Relaxed structures: Fm-3m RbCl(110) on F-43m InP(110)

3 cells of RbCl(110) on 4 of InP(110), with [1-1-2] along [1-10]; the film is strained by +3.7% and +3.7% in the plane and −2.8% along its normal. The learned potential PET-MAD placed the film on the substrate, for up to three pairs of terminations. DFT then relaxed up to 6 Å on each side of the interface, with the rest of the substrate held and the rest of the film rigid, and the same atoms of each slab alone.

The interface (24 Cl, 44 In, 44 P and 24 Rb atoms), relaxed in r2SCAN+rVV10:
136
Lattice="8.3241 0 0 0 11.772 0 0 0 53.76" pbc="T T F"
P 2.079 4.235 7.093
P 6.241 4.235 7.093
P 2.079 10.121 7.093
P 6.241 10.121 7.093
In 4.16 5.468 7.754
In 8.322 5.468 7.754
In 4.16 11.354 7.754
In 8.322 11.354 7.754
In 2.084 2.93 9.313
In 6.246 2.93 9.313
In 2.084 8.816 9.313
In 6.246 8.816 9.313
P 0.002 1.466 9.413
P 4.164 1.466 9.413
P 0.002 7.352 9.413
P 4.164 7.352 9.413
P 2.082 4.383 11.447
P 6.244 4.383 11.447
P 2.082 10.269 11.447
P 6.244 10.269 11.447
In 0.002 5.865 11.507
In 4.164 5.865 11.507
In 0.002 11.752 11.507
In 4.164 11.752 11.507
P 0 1.472 13.553
P 4.162 1.472 13.553
In 2.081 2.943 13.553
In 6.243 2.943 13.553
P 0 7.358 13.553
P 4.162 7.358 13.553
In 2.081 8.829 13.553
In 6.243 8.829 13.553
In 0 0 15.634
In 4.162 0 15.634
P 2.081 4.415 15.634
P 6.243 4.415 15.634
In 0 5.886 15.634
In 4.162 5.886 15.634
P 2.081 10.3 15.634
P 6.243 10.3 15.634
P 0 1.472 17.715
P 4.162 1.472 17.715
In 2.081 2.943 17.715
In 6.243 2.943 17.715
P 0 7.358 17.715
P 4.162 7.358 17.715
In 2.081 8.829 17.715
In 6.243 8.829 17.715
In 0 0 19.796
In 4.162 0 19.796
P 2.081 4.415 19.796
P 6.243 4.415 19.796
In 0 5.886 19.796
In 4.162 5.886 19.796
P 2.081 10.3 19.796
P 6.243 10.3 19.796
P 0 1.472 21.877
P 4.162 1.472 21.877
In 2.081 2.943 21.877
In 6.243 2.943 21.877
P 0 7.358 21.877
P 4.162 7.358 21.877
In 2.081 8.829 21.877
In 6.243 8.829 21.877
P 6.24 4.418 23.945
In 0.011 5.871 23.917
In 4.141 11.747 23.908
P 2.076 4.386 23.999
In 4.144 5.887 23.977
P 2.081 10.255 23.988
P 6.236 10.286 23.966
In 0.013 11.751 23.953
P 4.123 1.53 25.957
In 6.276 2.889 25.992
P 8.322 7.402 25.988
P 0.013 1.413 26.058
P 4.148 7.309 26.114
In 2.105 8.839 26.147
In 6.203 8.822 26.078
In 2.023 2.972 26.165
In 4.159 11.382 27.539
In 8.294 5.491 27.589
In 4.164 5.534 27.971
In 8.299 11.508 27.995
P 6.254 4.174 28.161
P 6.191 10.117 28.249
P 2.115 10.174 28.329
P 2.007 4.272 28.411
Cl 8.242 1.058 30.2
Cl 4.537 6.022 30.723
Rb 1.885 7.771 30.829
Rb 7.27 3.876 31.169
Rb 5.286 11.255 31.196
Cl 7.67 9.309 31.487
Rb 3.213 3.914 33.075
Cl 0.517 5.689 33.239
Cl 3.283 9.646 33.217
Rb 0.533 11.557 33.206
Cl 5.815 1.914 33.276
Rb 5.952 7.593 33.275
Cl 1.774 1.834 35.465
Rb 7.323 3.796 35.465
Cl 4.549 5.758 35.465
Rb 1.774 7.72 35.465
Cl 7.323 9.681 35.465
Rb 4.549 11.643 35.465
Cl 5.936 1.834 37.718
Rb 3.161 3.796 37.718
Cl 0.387 5.758 37.718
Rb 5.936 7.72 37.718
Cl 3.161 9.681 37.718
Rb 0.387 11.643 37.718
Cl 1.774 1.834 39.97
Rb 7.323 3.796 39.97
Cl 4.549 5.758 39.97
Rb 1.774 7.72 39.97
Cl 7.323 9.681 39.97
Rb 4.549 11.643 39.97
Cl 5.936 1.834 42.222
Rb 3.161 3.796 42.222
Cl 0.387 5.758 42.222
Rb 5.936 7.72 42.222
Cl 3.161 9.681 42.222
Rb 0.387 11.643 42.222
Cl 1.775 1.833 44.544
Rb 7.33 3.796 44.523
Cl 4.55 5.757 44.544
Rb 1.781 7.72 44.523
Cl 7.325 9.681 44.544
Rb 4.555 11.644 44.523
Rb 3.162 3.793 46.63
Rb 5.937 7.717 46.63
Rb 0.388 11.641 46.63
Cl 5.944 1.833 46.654
Cl 0.394 5.756 46.654
Cl 3.169 9.681 46.654

The strained slab of Fm-3m RbCl(110) alone (24 Cl and 24 Rb atoms), relaxed in r2SCAN+rVV10:
48
Lattice="8.3241 0 0 0 11.772 0 0 0 28.8" pbc="T T F"
Cl 1.763 1.81 6.591
Rb 7.308 3.774 6.613
Cl 4.538 5.734 6.591
Rb 1.759 7.698 6.613
Cl 7.312 9.658 6.591
Rb 4.534 11.622 6.613
Cl 5.92 1.813 8.7
Rb 3.148 3.774 8.72
Cl 0.371 5.737 8.7
Rb 5.923 7.698 8.72
Cl 3.145 9.661 8.7
Rb 0.373 11.622 8.72
Cl 1.758 1.812 11.021
Rb 7.307 3.775 11.021
Cl 4.532 5.737 11.021
Rb 1.758 7.699 11.021
Cl 7.307 9.661 11.021
Rb 4.532 11.623 11.021
Cl 5.92 1.812 13.273
Rb 3.145 3.775 13.273
Cl 0.37 5.737 13.273
Rb 5.92 7.699 13.273
Cl 3.145 9.661 13.273
Rb 0.37 11.623 13.273
Cl 1.758 1.812 15.525
Rb 7.307 3.775 15.525
Cl 4.532 5.737 15.525
Rb 1.758 7.699 15.525
Cl 7.307 9.661 15.525
Rb 4.532 11.623 15.525
Cl 5.92 1.812 17.778
Rb 3.145 3.775 17.778
Cl 0.37 5.737 17.778
Rb 5.92 7.699 17.778
Cl 3.145 9.661 17.778
Rb 0.37 11.623 17.778
Cl 1.759 1.812 20.1
Rb 7.314 3.775 20.078
Cl 4.534 5.736 20.1
Rb 1.764 7.699 20.078
Cl 7.308 9.66 20.1
Rb 4.539 11.623 20.078
Cl 5.927 1.812 22.209
Rb 3.146 3.772 22.186
Cl 0.378 5.736 22.209
Rb 5.921 7.696 22.186
Cl 3.153 9.659 22.209
Rb 0.371 11.62 22.186
